Relaxed point defects in AlSbZnTe (Pmn21)

Each is one defect in a periodic cell, named by the atoms that it adds and removes. Nearby atoms may have rearranged, and its site needn't be the most stable one. Unless it was free, the lattice is the bulk crystal's, which may come from another functional.

One Te vacancy (Al12Sb12Te11Zn12, charge +2), relaxed in r2SCAN:
47
Lattice="0 8.6945 -6.1414 0 8.6945 6.1414 13.0477 0 0" pbc="T T T"
Sb 2.176 9.743 -4.669
Sb 10.876 9.738 -4.667
Sb 6.525 9.823 -4.631
Zn 2.663 11.891 -3.389
Zn 10.388 11.887 -3.388
Al 2.228 7.629 -3.058
Al 6.523 7.643 -3.126
Al 10.821 7.625 -3.057
Zn 6.526 11.886 -3.044
Sb 0.001 7.532 -1.607
Sb 4.387 7.573 -1.559
Sb 8.66 7.571 -1.56
Te 0.001 3.3 -1.504
Te 4.348 3.287 -1.504
Te 8.701 3.283 -1.505
Te 4.373 12 -1.455
Te 8.68 11.998 -1.455
Al 0.001 1.091 -0.045
Al 4.378 1.053 -0.044
Al 8.675 1.05 -0.042
Zn 0.001 5.468 0.011
Zn 4.378 5.491 -0.008
Zn 8.666 5.489 -0.01
Al 4.382 9.729 -0.041
Al 8.67 9.727 -0.041
Zn 4.379 14.235 0.023
Zn 8.67 14.236 0.021
Al 0.002 9.314 0.278
Zn 0 14.662 0.333
Te 2.18 5.45 1.55
Te 10.866 5.443 1.547
Sb 2.23 9.83 1.524
Sb 6.526 9.818 1.512
Sb 10.822 9.825 1.523
Te 6.523 5.385 1.57
Te 2.208 14.091 1.59
Te 6.525 14.09 1.584
Te 10.84 14.087 1.591
Al 6.525 7.628 3.007
Al 2.228 7.645 3.08
Al 10.822 7.639 3.078
Zn 2.172 11.888 3.122
Zn 6.524 11.882 3.093
Zn 10.878 11.883 3.122
Sb 0.001 7.625 4.53
Sb 4.392 7.579 4.578
Sb 8.658 7.579 4.576

One Te vacancy (Al12Sb12Te11Zn12, charge -2), relaxed in r2SCAN:
47
Lattice="0 8.6945 -6.1414 0 8.6945 6.1414 13.0477 0 0" pbc="T T T"
Sb 2.147 9.825 -4.555
Sb 6.538 9.827 -4.626
Sb 10.976 10.012 -4.446
Al 2.162 7.516 -3.193
Al 6.52 7.651 -3.067
Al 10.942 7.673 -3.119
Zn 6.434 11.907 -3.038
Zn 11.212 12.159 -2.646
Zn 1.564 11.076 -2.208
Sb 0.048 7.524 -1.561
Sb 4.319 7.573 -1.567
Sb 8.734 7.628 -1.585
Te 0.027 3.261 -1.498
Te 4.378 3.309 -1.477
Te 8.768 3.318 -1.509
Te 4.242 11.937 -1.494
Te 8.639 12.055 -1.534
Zn 12.258 13.665 -0.996
Al 0.296 9.925 -0.347
Al 8.762 9.835 -0.059
Al 0 1.013 0.01
Al 4.326 1.078 0.023
Zn 8.718 5.553 0.009
Al 4.389 9.75 0.007
Zn 4.291 14.151 0.035
Zn 8.714 14.255 -0.004
Al 8.805 1.146 0.085
Zn 0.068 5.492 0.065
Zn 4.256 5.533 0.083
Sb 11.079 9.95 1.263
Sb 2.215 9.768 1.536
Sb 6.593 9.81 1.51
Te 2.079 14.025 1.461
Te 10.915 14.149 1.496
Te 6.522 5.459 1.599
Te 10.871 5.479 1.567
Te 6.527 14.132 1.559
Te 2.147 5.279 1.706
Al 10.975 7.802 2.906
Al 2.165 7.577 3.03
Zn 2.217 11.911 3.046
Zn 10.945 11.923 2.993
Al 6.564 7.688 3.125
Zn 6.559 11.902 3.084
Sb 13.029 7.526 4.574
Sb 4.341 7.587 4.612
Sb 8.82 7.706 4.577

One Te vacancy (Al12Sb12Te11Zn12, charge -1, atomic moments summing to 0.5 μB), relaxed in r2SCAN:
47
Lattice="0 8.6945 -6.1414 0 8.6945 6.1414 13.0477 0 0" pbc="T T T"
Sb 6.538 9.814 -4.617
Sb 2.138 9.803 -4.544
Sb 10.967 9.986 -4.452
Al 2.174 7.502 -3.177
Al 6.519 7.636 -3.059
Al 10.941 7.651 -3.127
Zn 6.451 11.905 -3.055
Zn 11.196 12.123 -2.715
Zn 1.619 11.215 -2.29
Sb 0.049 7.555 -1.566
Sb 4.322 7.562 -1.552
Sb 8.74 7.608 -1.583
Te 0.035 3.257 -1.492
Te 4.373 3.308 -1.48
Te 8.755 3.317 -1.501
Te 4.248 11.942 -1.484
Te 8.684 12.058 -1.529
Zn 12.344 13.693 -0.952
Al 0.231 9.942 -0.335
Al 8.761 9.822 -0.064
Al 13.041 1.012 0.02
Al 4.329 1.094 0.031
Zn 8.701 5.538 0.02
Al 4.399 9.745 0.004
Zn 4.279 14.165 0.038
Zn 8.701 14.256 0.021
Al 8.792 1.143 0.08
Zn 0.078 5.497 0.064
Zn 4.275 5.514 0.085
Sb 11.053 9.95 1.291
Sb 2.203 9.799 1.501
Sb 6.597 9.814 1.507
Te 2.058 14.033 1.454
Te 10.921 14.114 1.489
Te 6.523 5.459 1.612
Te 10.895 5.469 1.582
Te 6.512 14.127 1.559
Te 2.145 5.255 1.713
Al 10.95 7.795 2.916
Al 2.171 7.574 2.999
Zn 2.214 11.922 3.044
Zn 10.938 11.914 3.03
Al 6.559 7.696 3.125
Zn 6.554 11.902 3.084
Sb 13.035 7.537 4.538
Sb 4.332 7.603 4.609
Sb 8.806 7.694 4.588

One Te vacancy (Al12Sb12Te11Zn12, charge -3, atomic moments summing to 0.4 μB), relaxed in r2SCAN:
47
Lattice="0 8.6945 -6.1414 0 8.6945 6.1414 13.0477 0 0" pbc="T T T"
Sb 6.519 9.849 -4.617
Sb 10.931 9.917 -4.495
Sb 2.077 9.913 -4.448
Al 2.154 7.564 -3.152
Al 10.918 7.606 -3.112
Al 6.513 7.675 -3.067
Zn 6.458 11.904 -2.976
Zn 11.199 12 -2.72
Zn 1.327 11.379 -2.097
Sb 4.326 7.619 -1.558
Sb 8.714 7.64 -1.576
Zn 12.917 13.422 -1.614
Te 0.018 3.221 -1.475
Te 4.358 3.307 -1.458
Te 8.748 3.32 -1.494
Sb 0.027 7.495 -1.547
Te 4.247 11.978 -1.496
Te 8.688 12.044 -1.512
Al 0.22 9.895 -0.353
Al 0.007 0.953 0.017
Zn 8.694 5.572 0.018
Al 4.376 9.802 0.004
Al 8.759 9.827 -0.023
Zn 4.312 14.167 0.046
Zn 8.767 14.245 0.042
Al 4.254 1.104 0.095
Al 8.766 1.117 0.059
Zn 0.051 5.464 0.059
Zn 4.281 5.563 0.053
Sb 11.051 9.909 1.332
Sb 2.193 9.799 1.511
Sb 6.574 9.824 1.524
Te 2.12 14.074 1.507
Te 10.965 14.137 1.496
Te 6.511 5.459 1.626
Te 10.844 5.452 1.556
Te 6.544 14.141 1.582
Te 2.182 5.35 1.652
Al 10.96 7.753 2.942
Al 2.165 7.629 3.018
Zn 2.198 11.924 3.048
Zn 10.932 11.95 2.995
Al 6.533 7.696 3.138
Zn 6.541 11.909 3.109
Sb 0.002 7.46 4.57
Sb 4.317 7.624 4.643
Sb 8.787 7.669 4.581

One Sb vacancy (Al12Sb11Te12Zn12, charge +3), relaxed in r2SCAN:
47
Lattice="0 8.6945 -6.1414 0 8.6945 6.1414 13.0477 0 0" pbc="T T T"
Sb 2.26 9.792 -4.619
Sb 6.524 9.793 -4.645
Sb 10.786 9.787 -4.62
Al 2.181 7.641 -3.058
Al 6.524 7.639 -3.1
Al 10.867 7.638 -3.058
Zn 6.524 11.876 -3.105
Zn 2.246 11.874 -3.019
Zn 10.8 11.867 -3.016
Te 0 3.327 -1.553
Sb 0 7.583 -1.584
Sb 4.358 7.587 -1.565
Sb 8.689 7.586 -1.566
Te 4.39 3.314 -1.514
Te 8.66 3.314 -1.516
Te 0.001 11.963 -1.547
Te 4.389 11.974 -1.514
Te 8.658 11.973 -1.511
Al 4.392 1.108 -0.064
Al 8.654 1.108 -0.066
Al 0.002 9.72 -0.06
Zn 4.394 5.509 -0.015
Zn 8.656 5.507 -0.015
Zn 13.044 5.542 -0.014
Al 4.379 9.755 -0.042
Al 8.668 9.753 -0.041
Zn 4.399 14.125 -0.005
Zn 8.648 14.128 -0.008
Al -0.001 1.567 0.356
Zn 0 13.602 0.45
Te 2.168 5.363 1.548
Sb 6.523 9.797 1.515
Sb 2.159 9.883 1.479
Sb 10.891 9.879 1.479
Te 6.524 5.404 1.577
Te 10.877 5.359 1.55
Te 2.241 14.115 1.589
Te 6.523 14.108 1.571
Te 10.805 14.113 1.588
Al 2.671 7.639 2.687
Al 10.373 7.638 2.687
Al 6.519 7.627 3.038
Zn 6.524 11.89 3.034
Zn 2.252 11.907 3.124
Zn 10.798 11.904 3.12
Sb 4.371 7.564 4.641
Sb 8.668 7.566 4.638

One Sb vacancy (Al12Sb11Te12Zn12, charge -3), loosely relaxed in r2SCAN:
47
Lattice="0 8.6945 -6.1414 0 8.6945 6.1414 13.0477 0 0" pbc="T T T"
Sb 2.008 9.719 -4.806
Sb 11.04 9.708 -4.805
Sb 6.526 9.811 -4.567
Zn 2.06 11.805 -3.194
Zn 10.998 11.804 -3.204
Al 2.152 7.622 -3.15
Al 10.895 7.613 -3.148
Al 6.522 7.625 -3.03
Zn 6.528 11.852 -2.931
Zn 0.001 14.934 -1.578
Te 4.318 3.266 -1.471
Te 8.724 3.269 -1.463
Te 13.044 3.319 -1.477
Sb 0 7.594 -1.54
Sb 4.309 7.577 -1.541
Sb 8.736 7.575 -1.541
Te 4.272 11.93 -1.468
Te 8.784 11.928 -1.468
Te 0.003 12.029 -1.489
Al -0.001 9.773 0.021
Al 4.332 1.025 0.051
Al 8.717 1.024 0.051
Zn 0 5.516 0.083
Zn 4.275 5.485 0.06
Zn 8.767 5.49 0.067
Al 4.278 9.714 0.073
Al 8.774 9.711 0.072
Zn 4.299 14.192 0.076
Zn 8.74 14.19 0.072
Sb 6.527 9.794 1.527
Te 2.074 14.145 1.483
Te 10.962 14.134 1.487
Te 6.52 5.379 1.61
Te 6.521 14.075 1.621
Te 2.166 5.491 1.678
Te 10.881 5.489 1.673
Sb 2.112 9.72 1.672
Sb 10.936 9.712 1.679
Zn 2.109 11.978 3.022
Zn 10.925 11.971 3.028
Al 6.521 7.626 3.079
Zn 6.523 11.86 3.158
Al 1.861 7.736 3.631
Al 11.187 7.732 3.635
Sb 4.371 7.574 4.621
Sb 8.673 7.576 4.619
Al 0.005 9.312 5.391

One Sb vacancy (Al12Sb11Te12Zn12, charge +1), relaxed in r2SCAN:
47
Lattice="0 8.6945 -6.1414 0 8.6945 6.1414 13.0477 0 0" pbc="T T T"
Sb 2.052 9.747 -4.804
Sb 10.978 9.752 -4.791
Sb 6.52 9.816 -4.619
Zn 2.15 11.852 -3.198
Zn 10.881 11.86 -3.193
Al 6.522 7.634 -3.102
Al 2.151 7.698 -3.111
Al 10.892 7.693 -3.111
Zn 6.523 11.881 -3.041
Sb 13.046 7.546 -1.566
Sb 4.332 7.597 -1.577
Sb 8.713 7.588 -1.577
Te 4.299 11.948 -1.553
Te 13.041 11.923 -1.572
Te 0.002 3.279 -1.497
Te 4.343 3.321 -1.462
Te 8.71 3.322 -1.455
Te 8.74 11.946 -1.542
Al 13.028 0.755 -0.473
Zn 4.377 14.165 -0.065
Zn 8.674 14.174 -0.07
Al 4.348 1.073 0.004
Al 8.691 1.072 0.005
Zn 4.331 5.554 0.048
Al 4.346 9.745 -0.012
Al 8.695 9.738 -0.011
Al 13.042 9.716 -0.036
Zn 13.044 5.493 0.058
Zn 8.736 5.551 0.055
Zn 0.001 13.622 0.385
Sb 6.523 9.849 1.518
Sb 2.141 9.871 1.52
Sb 10.899 9.859 1.528
Te 6.525 14.093 1.546
Te 6.529 5.418 1.589
Te 2.231 14.131 1.572
Te 10.818 14.126 1.571
Te 2.124 5.518 1.669
Te 10.926 5.531 1.685
Al 6.528 7.661 3.019
Zn 2.179 11.932 3.126
Zn 6.529 11.92 3.123
Zn 10.869 11.927 3.125
Al 2.09 7.786 3.151
Al 10.994 7.798 3.186
Sb 4.333 7.61 4.596
Sb 8.724 7.618 4.589

One Sb vacancy (Al12Sb11Te12Zn12, charge -1), relaxed in r2SCAN:
47
Lattice="0 8.6945 -6.1414 0 8.6945 6.1414 13.0477 0 0" pbc="T T T"
Sb 1.896 9.589 -4.933
Sb 6.412 9.819 -4.597
Sb 10.824 9.851 -4.636
Zn 2.009 11.663 -3.265
Al 2.098 7.578 -3.174
Al 6.496 7.631 -3.062
Al 10.839 7.646 -3.123
Zn 10.928 11.986 -3.102
Zn 6.463 11.854 -2.954
Sb 4.276 7.57 -1.585
Sb 13.011 7.587 -1.56
Te 4.31 3.239 -1.522
Te 12.971 3.306 -1.49
Sb 8.695 7.599 -1.532
Te 4.2 11.859 -1.487
Te 0.039 12.006 -1.498
Te 8.714 11.995 -1.485
Te 8.741 3.372 -1.436
Zn 0.936 14.626 -0.998
Al 12.634 0.78 -0.477
Al 4.258 0.98 -0.039
Al 8.609 1.119 0.044
Zn 4.374 5.467 -0.032
Al 13.046 9.748 0.025
Al 8.708 9.764 0.017
Zn 4.378 14.116 0.045
Zn 12.995 5.527 0.077
Al 4.256 9.66 0.09
Zn 8.76 14.236 0.059
Zn 8.812 5.589 0.155
Te 11.007 14.237 1.436
Te 2.21 5.29 1.516
Sb 6.513 9.818 1.529
Te 2.127 14.046 1.484
Te 6.54 5.379 1.603
Sb 10.881 9.879 1.579
Te 6.555 14.077 1.605
Sb 2.07 9.564 1.714
Te 10.991 5.698 1.855
Al 6.603 7.633 3.041
Zn 10.881 12.087 2.98
Zn 2.078 11.809 3.065
Zn 6.557 11.886 3.157
Al 2.106 7.282 3.311
Al 11.177 8.113 3.598
Sb 4.454 7.494 4.588
Sb 8.73 7.656 4.642

One Sb vacancy (Al12Sb11Te12Zn12, charge +2, atomic moments summing to 0.2 μB), relaxed in r2SCAN:
47
Lattice="0 8.6945 -6.1414 0 8.6945 6.1414 13.0477 0 0" pbc="T T T"
Sb 2.189 9.799 -4.668
Sb 10.847 9.797 -4.661
Sb 6.521 9.806 -4.638
Al 6.522 7.64 -3.106
Al 2.174 7.667 -3.083
Al 10.871 7.663 -3.082
Zn 2.214 11.879 -3.063
Zn 6.523 11.877 -3.071
Zn 10.82 11.877 -3.058
Sb -0.001 7.583 -1.582
Sb 4.349 7.587 -1.571
Sb 8.694 7.582 -1.573
Te 13.043 11.965 -1.553
Te 0.004 3.327 -1.532
Te 4.37 3.31 -1.496
Te 8.69 3.307 -1.497
Te 4.359 11.965 -1.515
Te 8.681 11.965 -1.505
Al -0.001 9.734 -0.054
Al 4.371 1.088 -0.037
Al 8.67 1.087 -0.038
Al 13.04 1.203 0.027
Zn 4.364 5.522 0.006
Zn 8.686 5.517 0.004
Zn 13.044 5.532 0.006
Al 4.368 9.743 -0.027
Al 8.678 9.738 -0.027
Zn 4.401 14.154 -0.03
Zn 8.649 14.161 -0.03
Zn 0 13.64 0.419
Sb 6.524 9.818 1.517
Sb 2.155 9.879 1.487
Sb 10.892 9.868 1.489
Te 2.154 5.408 1.58
Te 6.524 5.399 1.573
Te 10.888 5.406 1.583
Te 2.243 14.125 1.577
Te 6.523 14.098 1.569
Te 10.806 14.124 1.576
Al 2.405 7.676 2.88
Al 10.655 7.673 2.892
Al 6.524 7.634 3.015
Zn 2.223 11.912 3.116
Zn 6.53 11.896 3.079
Zn 10.837 11.909 3.11
Sb 4.368 7.584 4.612
Sb 8.68 7.587 4.608

One Sb vacancy (Al12Sb11Te12Zn12, charge -2, atomic moments summing to 0.4 μB), loosely relaxed in r2SCAN:
47
Lattice="0 8.6945 -6.1414 0 8.6945 6.1414 13.0477 0 0" pbc="T T T"
Sb 1.942 9.634 -4.842
Sb 6.444 9.804 -4.579
Sb 10.853 9.812 -4.627
Al 2.124 7.556 -3.152
Zn 2.012 11.713 -3.184
Al 10.857 7.616 -3.104
Zn 10.95 11.928 -3.087
Al 6.511 7.62 -3.042
Zn 6.512 11.839 -2.932
Sb 4.3 7.566 -1.561
Te 4.335 3.226 -1.505
Te 8.733 3.293 -1.458
Te 13.008 3.314 -1.477
Sb 8.707 7.567 -1.519
Sb 13.032 7.61 -1.536
Te 4.245 11.894 -1.489
Te 0.017 12.121 -1.469
Te 8.747 11.95 -1.431
Al 12.729 0.795 -0.434
Al 4.271 0.987 -0.003
Zn 4.395 5.45 -0.019
Al 0.013 9.809 0.002
Al 8.638 1.066 0.058
Zn 8.799 5.497 0.096
Zn 12.995 5.524 0.071
Al 4.299 9.694 0.059
Al 8.769 9.708 0.076
Zn 4.295 14.121 0.094
Zn 8.738 14.21 0.095
Te 2.234 5.311 1.514
Sb 6.535 9.781 1.533
Te 2.062 14.078 1.492
Te 10.97 14.182 1.489
Te 6.556 5.362 1.619
Te 6.52 14.066 1.622
Te 10.915 5.568 1.741
Sb 2.129 9.675 1.653
Sb 10.953 9.767 1.661
Zn 10.901 12.016 3.006
Al 6.597 7.613 3.075
Zn 2.116 11.914 3.053
Zn 6.551 11.852 3.144
Al 2.175 7.409 3.211
Al 11.244 7.915 3.7
Zn 0.215 6.481 4.49
Sb 4.441 7.495 4.615
Sb 8.734 7.609 4.65

One Sb vacancy (Al12Sb11Te12Zn12, charge -4, atomic moments summing to 0.4 μB), loosely relaxed in r2SCAN:
47
Lattice="0 8.6945 -6.1414 0 8.6945 6.1414 13.0477 0 0" pbc="T T T"
Sb 2.014 9.725 -4.779
Sb 11.033 9.731 -4.776
Sb 6.524 9.799 -4.602
Zn 2.066 11.814 -3.179
Zn 10.996 11.822 -3.176
Al 2.157 7.621 -3.144
Al 10.892 7.625 -3.145
Al 6.524 7.63 -3.041
Zn 6.526 11.865 -2.98
Te 13.043 3.242 -1.461
Te 4.324 3.264 -1.469
Te 8.722 3.266 -1.468
Sb 0 7.577 -1.543
Sb 4.318 7.578 -1.537
Sb 8.731 7.582 -1.538
Te 4.293 11.955 -1.487
Te 8.762 11.957 -1.488
Te 0.009 12.055 -1.478
Zn 13.032 15.048 -1.091
Al 4.31 0.995 0.026
Al 8.738 1 0.03
Zn 0 5.459 0.038
Al 0.003 9.797 -0.025
Zn 4.287 14.243 0.039
Zn 8.758 14.243 0.041
Zn 4.262 5.487 0.071
Zn 8.78 5.491 0.072
Al 4.283 9.738 0.055
Al 8.769 9.74 0.053
Sb 6.527 9.781 1.524
Te 2.096 14.119 1.516
Te 10.954 14.124 1.512
Te 6.521 5.404 1.604
Sb 2.118 9.716 1.619
Sb 10.934 9.72 1.617
Te 6.521 14.092 1.593
Te 2.14 5.482 1.669
Te 10.906 5.487 1.668
Zn 2.098 11.929 3.034
Zn 10.941 11.935 3.032
Al 6.52 7.634 3.139
Zn 6.522 11.86 3.135
Al 1.614 7.727 3.574
Al 11.42 7.734 3.573
Sb 4.252 7.588 4.537
Sb 8.785 7.593 4.542
Al 13.045 9.132 5.46

One Zn vacancy (Al12Sb12Te12Zn11, charge -2), relaxed in r2SCAN:
47
Lattice="0 8.6945 -6.1414 0 8.6945 6.1414 13.0477 0 0" pbc="T T T"
Sb 2.148 9.824 -4.637
Sb 6.523 9.812 -4.635
Sb 10.898 9.825 -4.637
Al 2.07 7.671 -3.06
Al 6.521 7.652 -3.063
Al 10.967 7.672 -3.061
Zn 2.176 11.965 -3.109
Zn 10.871 11.97 -3.113
Zn 6.522 11.892 -3.046
Sb 4.317 7.578 -1.572
Sb 8.722 7.581 -1.57
Te 4.33 3.299 -1.508
Te 8.718 3.3 -1.505
Sb 13.041 7.387 -1.451
Te -0.001 11.976 -1.505
Te 4.344 11.983 -1.49
Te 8.704 11.983 -1.493
Te 0.001 3.393 -1.434
Al 0 1.118 -0.1
Al 13.045 9.667 -0.115
Al 4.328 1.076 -0.012
Al 8.718 1.076 -0.011
Al 4.328 9.741 -0.012
Al 8.715 9.744 -0.012
Zn 4.336 14.21 0.014
Zn 8.708 14.208 0.013
Zn 13.046 14.198 0
Zn 4.28 5.516 0.071
Zn 8.761 5.517 0.073
Te 2.094 5.416 1.519
Te 10.949 5.423 1.518
Sb 2.144 9.791 1.497
Sb 6.521 9.801 1.508
Sb 10.898 9.792 1.497
Te 6.521 5.412 1.573
Te 2.172 14.108 1.581
Te 6.522 14.112 1.584
Te 10.872 14.108 1.581
Al 2.17 7.577 3.008
Al 10.871 7.581 3.01
Al 6.522 7.634 3.068
Zn 2.068 11.854 3.097
Zn 6.524 11.878 3.102
Zn 10.977 11.852 3.103
Sb 4.333 7.599 4.58
Sb 8.709 7.599 4.582
Sb 13.045 7.587 4.567

One Zn vacancy (Al12Sb12Te12Zn11, charge -1, atomic moments summing to 0.5 μB), relaxed in r2SCAN:
47
Lattice="0 8.6945 -6.1414 0 8.6945 6.1414 13.0477 0 0" pbc="T T T"
Sb 2.141 9.814 -4.618
Sb 6.521 9.807 -4.624
Sb 10.904 9.817 -4.62
Al 2.224 7.601 -3.111
Al 6.519 7.637 -3.081
Al 10.817 7.605 -3.113
Zn 2.17 11.98 -3.128
Zn 10.875 11.981 -3.128
Zn 6.522 11.892 -3.049
Sb 13.043 7.665 -1.644
Te 4.331 3.286 -1.488
Te 8.712 3.288 -1.485
Sb 4.36 7.564 -1.534
Sb 8.68 7.566 -1.536
Te -0.001 11.984 -1.515
Te 4.335 11.985 -1.511
Te 8.71 11.987 -1.513
Te 13.045 3.4 -1.424
Al 0 1.109 -0.09
Al 4.334 1.059 -0.004
Al 8.708 1.06 -0.002
Al 4.334 9.761 -0.019
Al 8.71 9.763 -0.021
Al 13.045 9.771 0.008
Zn 4.352 14.194 0.004
Zn 8.695 14.196 0.004
Zn 13.045 14.207 -0.004
Zn 4.289 5.489 0.087
Zn 8.758 5.492 0.087
Te 2.066 5.443 1.481
Te 10.979 5.446 1.483
Sb 2.177 9.786 1.53
Sb 6.523 9.803 1.505
Sb 10.866 9.789 1.53
Te 6.523 5.406 1.577
Te 2.177 14.066 1.568
Te 6.523 14.093 1.587
Te 10.866 14.068 1.569
Al 2.177 7.565 3.024
Al 10.866 7.569 3.024
Al 6.522 7.633 3.064
Zn 2.079 11.842 3.132
Zn 10.962 11.845 3.135
Zn 6.523 11.864 3.114
Sb 4.338 7.589 4.586
Sb 8.704 7.591 4.586
Sb 13.045 7.593 4.567

One Al vacancy (Al11Sb12Te12Zn12, charge -3), loosely relaxed in r2SCAN:
47
Lattice="0 8.6945 -6.1414 0 8.6945 6.1414 13.0477 0 0" pbc="T T T"
Sb 1.939 9.773 -4.792
Sb 11.114 9.784 -4.795
Sb 6.526 9.8 -4.644
Al 2.172 7.741 -3.143
Al 6.524 7.66 -3.062
Al 10.88 7.746 -3.149
Zn 2.181 11.741 -3.139
Zn 10.87 11.748 -3.138
Zn 6.527 11.865 -3.046
Sb 0 7.603 -1.572
Sb 4.33 7.582 -1.555
Sb 8.721 7.586 -1.56
Te 4.33 3.262 -1.493
Te 8.714 3.264 -1.493
Te 0.004 11.996 -1.508
Te 4.342 11.98 -1.491
Te 8.709 11.985 -1.49
Te 13.046 3.202 -1.445
Zn 0.001 5.444 -0.113
Zn 0.004 14.302 -0.117
Zn 4.315 5.481 0.013
Zn 8.731 5.485 0.007
Al 4.331 9.749 -0.002
Al 0.001 9.77 -0.034
Al 8.72 9.752 -0.004
Zn 4.324 14.224 0.018
Zn 8.731 14.228 0.019
Al 4.249 1.046 0.089
Al 8.802 1.048 0.089
Sb 2.164 9.801 1.53
Sb 6.526 9.799 1.515
Sb 10.884 9.807 1.529
Te 2.154 5.388 1.568
Te 6.524 5.414 1.581
Te 10.891 5.388 1.565
Te 2.162 14.125 1.576
Te 6.526 14.109 1.591
Te 10.892 14.127 1.576
Al 2.066 7.602 3.085
Al 6.525 7.641 3.096
Al 10.986 7.604 3.083
Zn 2.059 11.918 3.105
Zn 6.522 11.871 3.121
Zn 10.979 11.92 3.112
Sb 4.318 7.61 4.579
Sb 8.732 7.613 4.577
Sb 0.001 7.822 4.698

One Al vacancy (Al11Sb12Te12Zn12, charge -2, atomic moments summing to 0.5 μB), relaxed in r2SCAN:
47
Lattice="0 8.6945 -6.1414 0 8.6945 6.1414 13.0477 0 0" pbc="T T T"
Sb 2.049 9.738 -4.794
Sb 11.05 9.762 -4.805
Sb 6.521 9.801 -4.632
Al 10.861 7.723 -3.153
Zn 2.111 11.813 -3.171
Zn 10.868 11.761 -3.161
Al 6.519 7.644 -3.074
Al 2.147 7.673 -3.143
Zn 6.524 11.872 -3.047
Sb 4.32 7.59 -1.568
Sb 8.71 7.581 -1.557
Sb 13.028 7.61 -1.583
Te 4.339 3.279 -1.501
Te 8.72 3.284 -1.486
Te 4.306 11.953 -1.54
Te 8.711 11.975 -1.504
Te 13.032 11.994 -1.52
Te 0.014 3.206 -1.396
Zn 13.041 5.466 -0.108
Al 4.32 1.042 0.006
Zn 4.312 5.493 0.014
Zn 8.749 5.502 0.032
Al 0.002 9.769 -0.031
Al 4.324 9.752 -0.006
Al 8.72 9.751 -0.007
Zn 4.328 14.187 -0.01
Zn 8.726 14.209 0.011
Zn 0.001 14.25 -0.047
Al 8.76 1.06 0.055
Sb 2.16 9.823 1.535
Sb 6.525 9.809 1.507
Sb 10.891 9.826 1.537
Te 2.138 5.436 1.575
Te 6.525 5.408 1.57
Te 10.918 5.434 1.607
Te 2.177 14.092 1.571
Te 6.52 14.1 1.572
Te 10.878 14.106 1.59
Al 2.109 7.649 3.108
Al 6.539 7.636 3.061
Al 10.963 7.668 3.13
Zn 2.057 11.918 3.135
Zn 6.53 11.882 3.112
Zn 10.994 11.917 3.143
Sb 4.355 7.583 4.567
Sb 8.714 7.609 4.588
Sb 0.041 7.77 4.762

One interstitial Te atom (Al12Sb12Te13Zn12, charge -2), loosely relaxed in r2SCAN:
49
Lattice="0 8.6945 -6.1414 0 8.6945 6.1414 13.0477 0 0" pbc="T T T"
Sb 6.545 9.855 -4.717
Sb 2.31 9.85 -4.569
Sb 10.894 9.434 -4.387
Al 2.19 7.586 -3.202
Al 6.556 7.682 -3.192
Zn 6.442 11.854 -3.058
Al 10.929 7.313 -2.957
Zn 2.221 11.891 -2.99
Zn 10.738 11.563 -2.881
Te 8.353 3.262 -1.911
Sb 4.371 7.52 -1.687
Te 4.301 3.233 -1.621
Sb 0.112 7.544 -1.591
Sb 8.67 7.549 -1.578
Te 12.951 3.22 -1.488
Te 13.009 11.98 -1.516
Te 4.329 11.939 -1.403
Te 8.576 11.975 -1.416
Zn 8.408 5.408 -0.193
Al 4.361 1.01 -0.12
Zn 0.365 5.443 -0.144
Zn 4.568 5.441 -0.125
Al 4.221 9.614 -0.07
Al 12.997 9.738 -0.065
Zn 4.254 14.281 -0.06
Al 8.63 9.71 -0.014
Zn 12.995 14.244 -0.008
Zn 8.667 14.309 -0.041
Al 8.87 1.515 0.142
Al 0.007 1.212 0.319
Te 10.078 3.885 0.968
Sb 6.395 9.632 1.394
Te 2.522 5.243 1.46
Sb 2.07 9.669 1.496
Sb 10.819 9.8 1.468
Te 10.83 13.981 1.532
Te 6.435 14.158 1.454
Te 6.516 5.421 1.649
Te 2.113 14.002 1.557
Te 12.329 6.077 2.113
Zn 6.259 11.817 2.719
Al 1.654 7.403 2.885
Zn 2.045 11.745 3.083
Zn 10.726 11.836 3.053
Al 6.44 7.64 3.154
Al 10.886 7.866 3.27
Sb 4.091 7.577 4.437
Sb 8.642 7.807 4.693
Sb 13.028 7.843 4.913

One interstitial Te atom (Al12Sb12Te13Zn12, charge -1, atomic moments summing to 0.5 μB), loosely relaxed in r2SCAN:
49
Lattice="0 8.6945 -6.1414 0 8.6945 6.1414 13.0477 0 0" pbc="T T T"
Sb 6.527 9.837 -4.69
Sb 2.263 9.865 -4.585
Sb 10.894 9.465 -4.535
Al 2.163 7.613 -3.192
Al 6.513 7.664 -3.169
Zn 6.462 11.857 -3.063
Al 10.883 7.367 -3.033
Zn 2.171 11.907 -2.995
Zn 10.73 11.5 -2.908
Te 8.42 3.216 -1.803
Sb 4.33 7.537 -1.665
Te 4.291 3.268 -1.592
Sb 0.05 7.575 -1.614
Sb 8.655 7.566 -1.599
Te 12.985 3.273 -1.489
Te 12.994 11.945 -1.496
Te 4.324 11.956 -1.451
Te 8.588 11.943 -1.438
Zn 8.403 5.463 -0.164
Al 4.353 1.069 -0.075
Zn 0.316 5.533 -0.098
Zn 4.478 5.478 -0.082
Al 4.246 9.658 -0.085
Al 8.769 1.246 0.022
Al 8.622 9.703 -0.009
Al 13 9.72 -0.035
Zn 4.278 14.213 -0.009
Zn 8.664 14.224 -0.021
Zn 13.001 14.219 -0.029
Al 0.038 1.163 0.171
Te 10.144 4.019 0.974
Sb 6.401 9.667 1.416
Te 2.433 5.342 1.539
Sb 2.11 9.724 1.487
Sb 10.814 9.826 1.471
Te 2.111 14.036 1.549
Te 10.834 13.976 1.525
Te 6.461 14.127 1.498
Te 6.476 5.404 1.622
Te 12.066 5.896 2.143
Zn 6.308 11.817 2.815
Al 2.038 7.553 3.021
Al 6.466 7.623 3.094
Zn 2.062 11.795 3.072
Zn 10.768 11.85 3.085
Al 10.861 7.87 3.217
Sb 4.249 7.579 4.557
Sb 8.637 7.674 4.641
Sb 0.019 7.755 4.757
